Relaxed point defects in DyLiOF2 (Cmcm)

Each is one defect in a periodic cell, named by the atoms that it adds and removes. Nearby atoms may have rearranged, and its site needn't be the most stable one. Unless it was free, the lattice is the bulk crystal's, which may come from another functional.

Mg in place of one Li atom (Dy18F36Li17MgO18, charge +1), relaxed in r2SCAN:
90
Lattice="-5.7445 -7.9254 0 5.7445 -7.9254 0 0 0 11.4683" pbc="T T T"
Dy -0.005 -13.01 0.956
O -1.927 -11.94 0.955
O 1.919 -11.941 0.955
F -1.844 -9.273 0.955
F 1.834 -9.268 0.955
Li -3.911 -8.705 0.956
Mg -0.005 -8.715 0.956
Li 3.881 -8.708 0.956
F -3.82 -6.798 0.955
F -0.009 -6.822 0.956
F 3.81 -6.8 0.955
Dy -1.94 -5.122 0.956
Dy 1.929 -5.124 0.956
O -0.007 -4.077 0.954
F -0.012 -1.39 0.955
F -0.005 -14.449 2.845
F -3.816 -9.06 2.847
F 3.8 -9.062 2.849
O -0.008 -11.75 2.868
Dy -1.963 -10.752 2.912
Dy 1.949 -10.755 2.912
F -0.006 -8.958 2.857
Li -3.827 -7.132 2.869
Li 3.826 -7.134 2.867
F -1.894 -6.572 2.861
F 1.878 -6.571 2.86
O -1.913 -3.908 2.874
O 1.903 -3.91 2.876
Dy -0.005 -2.828 2.874
Li -0.007 -7.016 2.974
Dy -0.005 -13.06 4.78
O -1.924 -11.989 4.781
O 1.911 -11.989 4.782
F -1.913 -9.311 4.773
F 1.896 -9.311 4.775
Li -3.849 -8.724 4.777
Li -0.01 -8.728 4.802
Li 3.837 -8.724 4.78
F -3.843 -6.822 4.77
F -0.005 -6.815 4.817
F 3.83 -6.821 4.766
Dy -1.924 -5.149 4.8
Dy 1.911 -5.147 4.8
O -0.007 -4.071 4.783
F -0.008 -1.388 4.759
F -0.009 -14.478 6.691
O -0.008 -11.808 6.692
Dy -1.919 -10.73 6.689
Dy 1.906 -10.732 6.69
F -3.843 -9.058 6.69
F -0.009 -9.051 6.69
F 3.829 -9.056 6.69
Li -3.847 -7.149 6.69
Li -0.001 -7.147 6.69
Li 3.836 -7.146 6.69
F -1.937 -6.572 6.691
F 1.927 -6.574 6.691
O -1.926 -3.89 6.692
O 1.913 -3.891 6.691
Dy -0.006 -2.812 6.69
Dy -0.004 -13.059 8.6
O -1.923 -11.99 8.6
O 1.913 -11.99 8.6
F -1.913 -9.312 8.608
F 1.896 -9.311 8.606
Li -3.849 -8.725 8.603
Li -0.01 -8.729 8.578
Li 3.837 -8.723 8.6
F -3.843 -6.822 8.609
F -0.005 -6.816 8.562
F 3.83 -6.821 8.613
Dy -1.923 -5.149 8.58
Dy 1.911 -5.146 8.58
O -0.006 -4.072 8.598
F -0.008 -1.389 8.623
Li -0.007 -7.017 10.406
F -0.005 -14.448 10.532
O -0.008 -11.749 10.51
Dy -1.962 -10.753 10.469
Dy 1.949 -10.755 10.468
F -3.816 -9.061 10.534
F 3.8 -9.062 10.531
F -0.006 -8.958 10.522
Li -3.827 -7.132 10.51
Li 3.826 -7.133 10.512
F -1.894 -6.573 10.518
F 1.878 -6.571 10.518
O -1.913 -3.908 10.504
O 1.902 -3.908 10.502
Dy -0.005 -2.828 10.506

Mg in place of one Li atom (Dy18F36Li17MgO18, charge -1), loosely relaxed in r2SCAN:
90
Lattice="-5.7445 -7.9254 0 5.7445 -7.9254 0 0 0 11.4683" pbc="T T T"
Dy 0.061 -13.033 0.956
O -1.881 -12.172 0.955
O 1.945 -11.912 0.955
F -3.561 -10.375 0.956
F 1.904 -9.251 0.957
Mg -0.132 -8.827 0.955
Li -4.08 -8.691 0.957
Li 3.77 -8.729 0.956
F 3.84 -6.886 0.956
F -3.814 -6.778 0.955
F 0.075 -6.831 0.957
Dy -1.927 -5.091 0.955
Dy 1.908 -5.139 0.958
O -0.018 -4.08 0.955
F -0.172 -1.35 0.956
Dy -2.006 -10.766 2.753
Li 3.848 -7.132 2.849
Dy 0.056 -2.807 2.841
F 0.042 -14.45 2.865
O -0.005 -11.763 2.882
Dy 1.922 -10.703 2.898
F 3.791 -9.034 2.898
Li -3.756 -7.123 2.888
Li 0.084 -7.034 2.938
F 1.957 -6.587 2.889
F -1.867 -6.512 2.869
O 1.881 -4.002 2.931
O -1.897 -3.848 2.873
F -3.9 -8.976 2.959
F 0.25 -8.879 2.961
F -1.887 -9.317 4.719
Dy -0.011 -13.021 4.762
O -1.918 -11.985 4.808
O 1.923 -11.967 4.773
Li -3.814 -8.703 4.798
Li -0.02 -8.712 4.797
Li 3.851 -8.717 4.782
F -3.784 -6.792 4.787
F 0.008 -6.781 4.815
F 3.879 -6.81 4.783
Dy -1.902 -5.097 4.779
Dy 1.928 -5.139 4.809
O 0.002 -4.037 4.796
F 0.001 -1.372 4.793
F 1.959 -9.298 4.855
F 0.041 -14.459 6.69
O 0.015 -11.781 6.691
Dy -1.909 -10.723 6.689
Dy 1.922 -10.714 6.689
F -3.784 -9.02 6.69
F -0.037 -9.019 6.689
F 3.886 -9.026 6.69
Li -3.81 -7.095 6.69
Li -0.001 -7.119 6.689
Li 3.893 -7.135 6.69
F 1.949 -6.591 6.689
F -1.899 -6.532 6.689
O -1.919 -3.86 6.691
O 1.913 -3.865 6.691
Dy -0.001 -2.787 6.689
F 1.959 -9.299 8.524
Dy -0.011 -13.024 8.617
O -1.919 -11.985 8.575
O 1.922 -11.967 8.607
Li -3.813 -8.704 8.582
Li -0.019 -8.712 8.583
Li 3.85 -8.717 8.597
F -3.783 -6.793 8.593
F 0.008 -6.781 8.562
F 3.878 -6.811 8.597
Dy -1.902 -5.099 8.601
Dy 1.928 -5.142 8.569
O 0.004 -4.036 8.585
F 0 -1.373 8.588
F -1.885 -9.318 8.661
F -3.899 -8.977 10.42
F 0.255 -8.876 10.418
Li 0.083 -7.034 10.441
O 1.883 -4.001 10.449
F 0.041 -14.45 10.514
O -0.005 -11.764 10.496
Dy 1.922 -10.701 10.482
F 3.789 -9.034 10.482
Li -3.756 -7.125 10.492
Li 3.847 -7.132 10.53
F 1.955 -6.586 10.493
F -1.864 -6.513 10.511
O -1.897 -3.848 10.505
Dy 0.054 -2.806 10.54
Dy -2.004 -10.762 10.63

Mg in place of one Li atom (Dy18F36Li17MgO18, charge -3), loosely relaxed in r2SCAN:
90
Lattice="-5.7445 -7.9254 0 5.7445 -7.9254 0 0 0 11.4683" pbc="T T T"
O 0.001 -3.908 0.828
F -2.082 -9.128 0.938
F 2.082 -9.127 0.938
F 0.002 -6.995 0.908
F -3.903 -6.822 0.93
F 3.909 -6.822 0.93
F 0 -1.334 0.93
Dy 0 -12.942 0.963
O -2.007 -12.051 0.964
O 2.009 -12.052 0.965
Mg 0.001 -8.978 0.958
Li -3.94 -8.699 0.975
Li 3.94 -8.7 0.975
Dy -1.797 -5.148 1.068
Dy 1.799 -5.147 1.069
Dy -1.818 -10.74 2.822
Dy 1.817 -10.738 2.822
F 0.002 -14.527 2.881
F -3.876 -9.031 2.886
F 3.876 -9.032 2.886
Li -3.927 -7.149 2.855
Li 3.931 -7.149 2.855
Li -0.002 -6.876 2.915
F -2.11 -6.642 2.879
F 2.115 -6.641 2.879
O -2.009 -3.786 2.861
O 2.009 -3.786 2.861
Dy 0.002 -2.914 2.856
O 0.001 -11.964 2.984
F 0.001 -8.834 2.953
Dy -1.817 -5.111 4.657
Dy 1.819 -5.11 4.656
Dy 0.001 -13.119 4.823
O -1.927 -12.021 4.802
O 1.929 -12.02 4.801
F -1.897 -9.322 4.773
F 1.897 -9.321 4.774
Li -3.859 -8.746 4.752
Li 0 -8.694 4.813
Li 3.859 -8.746 4.752
F -3.879 -6.857 4.816
F 3.884 -6.858 4.816
F 0 -1.313 4.847
F 0.001 -6.826 4.858
O 0 -3.895 4.885
F 0.002 -14.558 6.742
O 0.002 -11.831 6.687
Dy -1.928 -10.777 6.662
Dy 1.93 -10.775 6.662
F -3.767 -9.039 6.702
F 0 -9.035 6.693
F 3.768 -9.039 6.702
Li -3.757 -7.139 6.676
Li 0.002 -7.1 6.707
Li 3.761 -7.139 6.676
F -1.894 -6.547 6.677
F 1.898 -6.546 6.675
O -1.901 -3.863 6.716
O 1.902 -3.862 6.716
Dy 0.001 -2.759 6.72
Dy 0 -13.1 8.573
O -1.902 -12.006 8.579
O 1.904 -12.006 8.579
F -1.892 -9.333 8.615
F 1.892 -9.333 8.614
Li -3.771 -8.724 8.612
Li 0 -8.735 8.561
Li 3.771 -8.724 8.611
F -3.761 -6.829 8.594
F 0.002 -6.798 8.578
F 3.764 -6.829 8.593
Dy -1.921 -5.096 8.608
Dy 1.924 -5.095 8.608
O 0.001 -4.03 8.6
F 0 -1.297 8.566
F 0.002 -14.534 10.44
O 0.001 -11.936 10.413
F 0.001 -8.92 10.421
Li 0.002 -7.053 10.449
F -3.856 -9.022 10.48
F 3.856 -9.022 10.479
Li -3.832 -7.112 10.54
Li 3.836 -7.112 10.54
F -1.885 -6.542 10.526
F 1.89 -6.541 10.527
O -1.921 -3.857 10.477
O 1.922 -3.856 10.477
Dy 0 -2.76 10.466
Dy -1.87 -10.786 10.593
Dy 1.872 -10.785 10.593

Mg in place of one Li atom (Dy18F36Li17MgO18, charge -2, atomic moments summing to 0.5 μB), loosely relaxed in r2SCAN:
90
Lattice="-5.7445 -7.9254 0 5.7445 -7.9254 0 0 0 11.4683" pbc="T T T"
Dy 0.066 -12.997 0.956
O -1.904 -12.227 0.955
O 1.98 -11.931 0.956
F -3.565 -10.406 0.956
F 1.973 -9.189 0.956
Mg -0.174 -8.865 0.956
Li -3.973 -8.694 0.956
Li 3.809 -8.73 0.956
F 3.827 -6.901 0.956
F 0.108 -6.843 0.956
F -3.841 -6.749 0.955
Dy -1.916 -5.105 0.956
Dy 1.899 -5.149 0.956
O -0.018 -4.075 0.956
F -0.144 -1.35 0.955
Dy -1.952 -10.746 2.692
Dy 1.878 -10.696 2.848
Li 3.862 -7.128 2.842
Dy 0.064 -2.794 2.833
F 0.029 -14.476 2.872
O 0 -11.836 2.936
F 3.819 -9.024 2.905
Li -3.78 -7.126 2.875
Li 0.066 -7.046 2.935
F 1.949 -6.586 2.903
F -1.865 -6.473 2.893
O 1.897 -3.992 2.932
O -1.9 -3.823 2.869
F -3.953 -8.978 2.97
F 0.225 -8.891 2.972
F -1.89 -9.322 4.721
Dy -0.003 -13.038 4.779
O -1.913 -11.992 4.823
O 1.925 -11.956 4.779
F 1.947 -9.291 4.846
Li -3.8 -8.71 4.793
Li -0.027 -8.71 4.803
Li 3.837 -8.722 4.777
F -3.784 -6.794 4.787
F 0.004 -6.783 4.818
F 3.867 -6.816 4.789
Dy -1.908 -5.07 4.768
Dy 1.935 -5.128 4.8
O 0.007 -4.027 4.789
F -0.008 -1.366 4.817
F 0.039 -14.492 6.689
O 0.021 -11.782 6.69
Dy -1.908 -10.737 6.691
Dy 1.923 -10.713 6.69
F -3.771 -9.014 6.69
F -0.04 -9.014 6.689
F 3.857 -9.021 6.69
Li -3.796 -7.098 6.69
Li -0.003 -7.105 6.69
Li 3.873 -7.135 6.69
F 1.941 -6.582 6.69
F -1.901 -6.516 6.689
O 1.905 -3.856 6.689
O -1.908 -3.842 6.69
Dy 0.005 -2.776 6.69
F 1.945 -9.292 8.534
Dy -0.003 -13.039 8.601
O -1.914 -11.994 8.556
O 1.925 -11.956 8.601
Li -3.799 -8.71 8.587
Li -0.026 -8.71 8.577
Li 3.836 -8.723 8.604
F -3.785 -6.795 8.592
F 0.003 -6.784 8.561
F 3.867 -6.817 8.59
Dy -1.909 -5.072 8.612
Dy 1.935 -5.129 8.579
O 0.006 -4.029 8.59
F -0.006 -1.367 8.564
F -1.889 -9.323 8.66
O 0 -11.837 10.444
F -3.949 -8.978 10.411
F 0.225 -8.892 10.408
Li 0.066 -7.047 10.445
O 1.898 -3.993 10.448
F 0.028 -14.476 10.509
Dy 1.878 -10.696 10.531
F 3.818 -9.025 10.474
Li -3.781 -7.126 10.504
Li 3.861 -7.129 10.538
F 1.949 -6.587 10.477
F -1.865 -6.476 10.488
O -1.9 -3.824 10.511
Dy 0.065 -2.794 10.546
Dy -1.954 -10.749 10.686

Mg in place of one Li atom (Dy18F36Li17MgO18, atomic moments summing to 0.5 μB), relaxed in r2SCAN:
90
Lattice="-5.7445 -7.9254 0 5.7445 -7.9254 0 0 0 11.4683" pbc="T T T"
Dy -0.005 -12.972 0.958
O -1.957 -11.972 0.956
O 1.946 -11.973 0.954
F -2.003 -9.157 0.955
F 1.987 -9.156 0.955
Mg -0.008 -8.882 0.956
Li -3.904 -8.7 0.956
Li 3.886 -8.701 0.956
F -0.007 -6.919 0.955
F -3.83 -6.79 0.955
F 3.819 -6.79 0.956
Dy -1.936 -5.138 0.955
Dy 1.922 -5.14 0.956
O -0.008 -4.096 0.954
F -0.009 -1.404 0.956
F -0.005 -14.489 2.852
O -0.01 -11.854 2.935
Dy 1.898 -10.75 2.865
Dy -1.912 -10.747 2.867
F -3.857 -9.051 2.872
F 3.842 -9.052 2.872
F -0.007 -8.933 2.919
Li -3.85 -7.134 2.863
Li 3.842 -7.135 2.863
Li -0.005 -7.043 2.939
F -1.9 -6.552 2.87
F 1.888 -6.552 2.87
O -1.924 -3.887 2.869
O 1.914 -3.889 2.87
Dy -0.005 -2.819 2.874
Dy -0.006 -13.078 4.793
O -1.926 -11.985 4.79
O 1.913 -11.984 4.79
F -1.914 -9.312 4.771
F 1.899 -9.313 4.771
Li -3.837 -8.731 4.774
Li -0.008 -8.712 4.811
Li 3.822 -8.731 4.774
F -3.833 -6.823 4.775
F -0.005 -6.8 4.811
F 3.82 -6.823 4.774
Dy -1.929 -5.127 4.786
Dy 1.916 -5.126 4.786
O -0.007 -4.058 4.778
F -0.009 -1.387 4.788
F -0.006 -14.517 6.69
O -0.008 -11.813 6.692
Dy -1.921 -10.735 6.69
Dy 1.91 -10.735 6.689
F -3.827 -9.052 6.69
F 3.812 -9.052 6.69
F -0.008 -9.04 6.69
Li -3.831 -7.15 6.69
Li -0.004 -7.122 6.69
Li 3.82 -7.15 6.69
F -1.931 -6.56 6.691
F 1.921 -6.558 6.69
O -1.913 -3.881 6.691
O 1.904 -3.881 6.691
Dy -0.005 -2.803 6.689
Dy -0.004 -13.078 8.586
O -1.924 -11.987 8.591
O 1.914 -11.984 8.592
F -1.914 -9.313 8.61
F 1.899 -9.314 8.611
Li -3.837 -8.732 8.606
Li -0.008 -8.712 8.568
Li 3.822 -8.732 8.606
F -3.833 -6.824 8.604
F -0.006 -6.8 8.568
F 3.821 -6.823 8.605
Dy -1.93 -5.125 8.594
Dy 1.916 -5.126 8.593
O -0.007 -4.059 8.603
F -0.009 -1.388 8.593
O -0.007 -11.857 10.444
Li -0.005 -7.043 10.44
F -0.005 -14.488 10.526
Dy 1.897 -10.752 10.516
Dy -1.91 -10.749 10.515
F -3.857 -9.052 10.509
F 3.841 -9.052 10.508
F -0.007 -8.934 10.46
Li -3.85 -7.134 10.517
Li 3.842 -7.135 10.517
F -1.9 -6.552 10.508
F 1.889 -6.553 10.509
O -1.925 -3.885 10.508
O 1.914 -3.888 10.508
Dy -0.005 -2.818 10.506

Mg in place of one Li atom (Dy18F36Li17MgO18, charge +1), relaxed in HSE06:
90
Lattice="-5.7445 -7.9254 0 5.7445 -7.9254 0 0 0 11.4683" pbc="T T T"
Dy -0.003 -13.001 0.956
O -1.931 -11.948 0.955
O 1.917 -11.94 0.955
F -1.84 -9.29 0.956
F 1.829 -9.289 0.956
Li -3.914 -8.703 0.956
Mg -0.006 -8.71 0.957
Li 3.884 -8.706 0.956
F -3.816 -6.798 0.955
F -0.009 -6.82 0.956
F 3.804 -6.799 0.955
Dy -1.943 -5.11 0.956
Dy 1.927 -5.108 0.956
O -0.007 -4.074 0.955
F -0.012 -1.406 0.956
F -3.811 -9.063 2.846
F 3.792 -9.064 2.849
F -0.005 -14.434 2.851
O -0.007 -11.754 2.875
Dy -1.964 -10.771 2.917
Dy 1.951 -10.771 2.92
F -0.006 -8.948 2.862
Li -3.826 -7.135 2.869
Li 3.824 -7.136 2.868
F -1.892 -6.551 2.868
F 1.879 -6.55 2.864
O -1.912 -3.908 2.882
O 1.9 -3.907 2.88
Dy -0.006 -2.839 2.876
Li -0.005 -7.008 2.98
Dy -0.005 -13.052 4.784
O -1.926 -11.997 4.786
O 1.916 -11.997 4.786
F -1.911 -9.328 4.775
F 1.895 -9.33 4.778
Li -3.849 -8.724 4.778
Li -0.009 -8.724 4.807
Li 3.835 -8.723 4.779
F -3.84 -6.822 4.77
F -0.006 -6.812 4.822
F 3.829 -6.821 4.767
Dy -1.92 -5.137 4.806
Dy 1.907 -5.137 4.803
O -0.007 -4.07 4.79
F -0.009 -1.405 4.76
F -0.008 -14.465 6.687
O -0.007 -11.805 6.687
Dy -1.923 -10.742 6.689
Dy 1.909 -10.744 6.689
F -3.842 -9.057 6.688
F -0.011 -9.055 6.689
F 3.828 -9.057 6.688
Li -0.001 -7.15 6.691
Li -3.845 -7.149 6.69
Li 3.835 -7.149 6.689
F -1.936 -6.554 6.687
F 1.927 -6.555 6.687
O -1.919 -3.883 6.687
O 1.91 -3.888 6.688
Dy -0.003 -2.817 6.689
Dy -0.006 -13.054 8.596
O -1.926 -11.996 8.593
O 1.915 -11.995 8.593
F -1.911 -9.327 8.604
F 1.895 -9.33 8.602
Li -3.849 -8.724 8.602
Li -0.009 -8.725 8.575
Li 3.835 -8.724 8.6
F -3.841 -6.822 8.61
F -0.006 -6.813 8.561
F 3.829 -6.822 8.613
Dy -1.92 -5.137 8.573
Dy 1.906 -5.139 8.576
O -0.007 -4.068 8.59
F -0.009 -1.404 8.618
Li -0.005 -7.009 10.402
F -0.005 -14.434 10.533
O -0.007 -11.754 10.506
Dy -1.964 -10.768 10.463
Dy 1.951 -10.77 10.461
F -3.811 -9.063 10.536
F 3.792 -9.064 10.533
F -0.006 -8.949 10.521
Li -3.826 -7.135 10.511
Li 3.824 -7.137 10.512
F -1.892 -6.55 10.515
F 1.879 -6.55 10.519
O -1.912 -3.908 10.499
O 1.901 -3.908 10.5
Dy -0.005 -2.837 10.503

Mg in place of one Li atom (Dy18F36Li17MgO18, atomic moments summing to 0.5 μB), relaxed in HSE06:
90
Lattice="-5.7445 -7.9254 0 5.7445 -7.9254 0 0 0 11.4683" pbc="T T T"
Dy -0.004 -12.949 0.955
O -1.959 -11.971 0.954
O 1.948 -11.968 0.954
F -2.005 -9.181 0.954
F 1.989 -9.18 0.955
Mg -0.008 -8.901 0.955
Li -3.904 -8.697 0.956
Li 3.885 -8.698 0.956
F -0.006 -6.933 0.955
F -3.827 -6.787 0.955
F 3.817 -6.788 0.955
Dy -1.934 -5.128 0.956
Dy 1.92 -5.127 0.956
O -0.007 -4.096 0.955
F -0.009 -1.419 0.955
F -0.005 -14.471 2.855
O -0.007 -11.85 2.94
Dy -1.914 -10.765 2.869
Dy 1.901 -10.766 2.87
F -3.859 -9.051 2.872
F 3.842 -9.052 2.873
F -0.008 -8.932 2.921
Li -3.851 -7.135 2.863
Li 3.843 -7.136 2.863
Li -0.005 -7.042 2.942
F -1.898 -6.536 2.871
F 1.888 -6.536 2.87
O -1.923 -3.886 2.872
O 1.911 -3.887 2.871
Dy -0.005 -2.826 2.875
Dy -0.005 -13.069 4.794
O -1.924 -11.991 4.791
O 1.913 -11.99 4.791
F -1.913 -9.33 4.772
F 1.897 -9.33 4.773
Li -3.837 -8.729 4.773
Li -0.009 -8.708 4.813
Li 3.82 -8.73 4.774
F -3.831 -6.821 4.776
F -0.005 -6.797 4.814
F 3.82 -6.821 4.776
Dy -1.927 -5.115 4.787
Dy 1.914 -5.115 4.787
O -0.006 -4.059 4.779
F -0.009 -1.402 4.79
F -0.006 -14.499 6.688
O -0.007 -11.812 6.689
Dy -1.923 -10.748 6.689
Dy 1.909 -10.75 6.69
F -3.825 -9.053 6.689
F 3.806 -9.054 6.689
F -0.009 -9.041 6.689
Li -3.83 -7.151 6.69
Li 3.82 -7.151 6.69
Li -0.004 -7.122 6.69
F -1.93 -6.54 6.688
F 1.921 -6.54 6.689
O -1.915 -3.877 6.689
O 1.902 -3.878 6.689
Dy -0.005 -2.81 6.69
Dy -0.005 -13.069 8.585
O -1.926 -11.991 8.59
O 1.913 -11.99 8.59
F -1.913 -9.329 8.608
F 1.897 -9.33 8.607
Li -3.837 -8.73 8.607
Li -0.009 -8.708 8.566
Li 3.82 -8.73 8.607
F -3.832 -6.821 8.605
F -0.005 -6.797 8.568
F 3.82 -6.821 8.605
Dy -1.926 -5.117 8.593
Dy 1.913 -5.116 8.593
O -0.006 -4.058 8.602
F -0.009 -1.402 8.592
O -0.007 -11.849 10.436
Li -0.005 -7.043 10.439
F -0.005 -14.471 10.527
Dy -1.915 -10.763 10.51
Dy 1.901 -10.765 10.509
F -3.859 -9.051 10.509
F 3.842 -9.052 10.509
F -0.008 -8.933 10.457
Li -3.851 -7.135 10.517
Li 3.844 -7.136 10.517
F -1.899 -6.535 10.511
F 1.888 -6.536 10.512
O -1.922 -3.887 10.509
O 1.911 -3.888 10.51
Dy -0.005 -2.825 10.507

Mg in place of one Li atom (Dy18F36Li17MgO18, charge -1), loosely relaxed in HSE06:
90
Lattice="-5.7445 -7.9254 0 5.7445 -7.9254 0 0 0 11.4683" pbc="T T T"
Dy 0.06 -13.022 0.956
O -1.878 -12.171 0.953
O 1.944 -11.918 0.955
F -3.559 -10.383 0.953
F 1.9 -9.272 0.955
Mg -0.14 -8.843 0.954
Li -4.082 -8.693 0.956
Li 3.767 -8.731 0.956
F 3.838 -6.888 0.955
F -3.814 -6.778 0.954
F 0.084 -6.84 0.956
Dy -1.928 -5.084 0.957
Dy 1.909 -5.121 0.954
O -0.019 -4.083 0.954
F -0.177 -1.372 0.953
Dy -2 -10.779 2.749
Dy 0.053 -2.816 2.843
F 0.041 -14.432 2.865
O -0.003 -11.765 2.883
Dy 1.922 -10.711 2.899
F 3.782 -9.035 2.899
Li -3.758 -7.123 2.889
Li 3.846 -7.134 2.85
Li 0.086 -7.038 2.941
F 1.954 -6.565 2.887
F -1.864 -6.498 2.868
O 1.883 -3.993 2.933
O -1.897 -3.849 2.873
F -3.904 -8.976 2.958
F 0.252 -8.882 2.963
F -1.886 -9.335 4.717
Dy -0.01 -13.012 4.765
O -1.916 -11.988 4.812
O 1.923 -11.967 4.773
Li -3.813 -8.702 4.796
Li -0.021 -8.708 4.797
Li 3.85 -8.715 4.783
F -3.779 -6.79 4.789
F 0.01 -6.777 4.818
F 3.881 -6.808 4.785
Dy -1.903 -5.087 4.779
Dy 1.929 -5.125 4.81
O 0.001 -4.04 4.797
F 0 -1.39 4.797
F 1.957 -9.318 4.86
F 0.043 -14.44 6.69
O 0.016 -11.779 6.69
Dy -1.909 -10.736 6.689
Dy 1.923 -10.727 6.69
F -3.779 -9.021 6.689
F -0.043 -9.019 6.688
F 3.888 -9.026 6.689
Li -3.807 -7.096 6.69
Li 0.001 -7.118 6.69
Li 3.894 -7.134 6.691
F 1.95 -6.566 6.689
F -1.897 -6.511 6.689
O -1.917 -3.859 6.69
O 1.911 -3.863 6.69
Dy -0.001 -2.797 6.69
F 1.957 -9.318 8.522
Dy -0.01 -13.012 8.617
O -1.916 -11.987 8.572
O 1.923 -11.967 8.609
Li -3.813 -8.702 8.581
Li -0.02 -8.709 8.581
Li 3.85 -8.715 8.597
F -3.778 -6.79 8.594
F 0.01 -6.778 8.564
F 3.88 -6.808 8.598
Dy -1.903 -5.087 8.602
Dy 1.928 -5.126 8.57
O 0.001 -4.039 8.586
F -0.001 -1.389 8.587
F -1.885 -9.334 8.658
F -3.903 -8.976 10.418
F 0.253 -8.881 10.414
Li 0.085 -7.038 10.439
O 1.884 -3.992 10.443
F 0.041 -14.432 10.517
O -0.003 -11.765 10.497
Dy 1.922 -10.71 10.482
F 3.78 -9.035 10.481
Li -3.757 -7.125 10.492
Li 3.845 -7.135 10.531
F 1.953 -6.565 10.494
F -1.861 -6.498 10.515
O -1.898 -3.849 10.509
Dy 0.054 -2.816 10.538
Dy -2 -10.776 10.63

Mg in place of one Li atom (Dy18F36Li17MgO18, charge -2, atomic moments summing to 0.5 μB), relaxed in HSE06:
90
Lattice="-5.7445 -7.9254 0 5.7445 -7.9254 0 0 0 11.4683" pbc="T T T"
O -1.906 -12.236 0.95
Dy 0.068 -12.978 0.955
O 1.979 -11.927 0.954
F -3.539 -10.402 0.953
F 1.971 -9.222 0.953
Mg -0.201 -8.875 0.956
Li -3.944 -8.696 0.956
Li 3.804 -8.738 0.956
F 3.815 -6.914 0.955
F 0.124 -6.844 0.954
F -3.841 -6.74 0.955
Dy -1.915 -5.085 0.956
Dy 1.894 -5.138 0.955
O -0.018 -4.072 0.955
F -0.152 -1.374 0.953
Dy -1.954 -10.774 2.697
Li 3.862 -7.131 2.84
Dy 0.061 -2.804 2.839
F 0.027 -14.456 2.873
O 0.004 -11.834 2.935
Dy 1.879 -10.703 2.854
F 3.809 -9.023 2.912
Li -3.785 -7.128 2.875
Li 0.074 -7.056 2.937
F 1.946 -6.565 2.907
F -1.854 -6.457 2.888
O 1.893 -3.983 2.932
O -1.903 -3.82 2.874
F -3.971 -8.976 2.972
F 0.235 -8.902 2.98
F -1.892 -9.341 4.719
Dy -0.003 -13.026 4.778
O -1.913 -12 4.828
O 1.926 -11.96 4.783
Li -3.797 -8.708 4.791
Li -0.032 -8.71 4.805
Li 3.836 -8.718 4.778
F -3.772 -6.792 4.787
F 0.006 -6.782 4.82
F 3.873 -6.814 4.793
Dy -1.908 -5.062 4.767
Dy 1.932 -5.115 4.8
O 0.003 -4.031 4.795
F -0.01 -1.384 4.828
F 1.944 -9.309 4.859
F 0.047 -14.47 6.689
O 0.023 -11.782 6.69
Dy -1.908 -10.747 6.69
Dy 1.923 -10.723 6.691
F -3.762 -9.011 6.688
F -0.053 -9.012 6.688
F 3.86 -9.02 6.69
Li -3.788 -7.098 6.69
Li -0.002 -7.104 6.69
Li 3.877 -7.135 6.691
F 1.942 -6.558 6.69
F -1.898 -6.495 6.69
O 1.903 -3.851 6.69
O -1.91 -3.842 6.691
Dy -0.001 -2.788 6.691
F 1.943 -9.308 8.524
Dy -0.003 -13.027 8.602
O -1.913 -11.998 8.555
O 1.927 -11.96 8.599
Li -3.796 -8.708 8.588
Li -0.032 -8.71 8.574
Li 3.836 -8.718 8.603
F -3.773 -6.792 8.595
F 0.005 -6.782 8.563
F 3.873 -6.813 8.59
Dy -1.908 -5.063 8.616
Dy 1.931 -5.116 8.58
O 0.002 -4.032 8.588
F -0.009 -1.384 8.557
F -1.892 -9.339 8.654
O 0.005 -11.832 10.442
F -3.965 -8.976 10.405
F 0.228 -8.903 10.397
Li 0.074 -7.057 10.444
O 1.893 -3.983 10.445
F 0.027 -14.457 10.509
Dy 1.88 -10.701 10.526
F 3.808 -9.023 10.467
Li -3.786 -7.129 10.506
Li 3.862 -7.131 10.541
F 1.946 -6.566 10.472
F -1.855 -6.459 10.494
O -1.903 -3.82 10.509
Dy 0.06 -2.803 10.542
Dy -1.953 -10.772 10.68
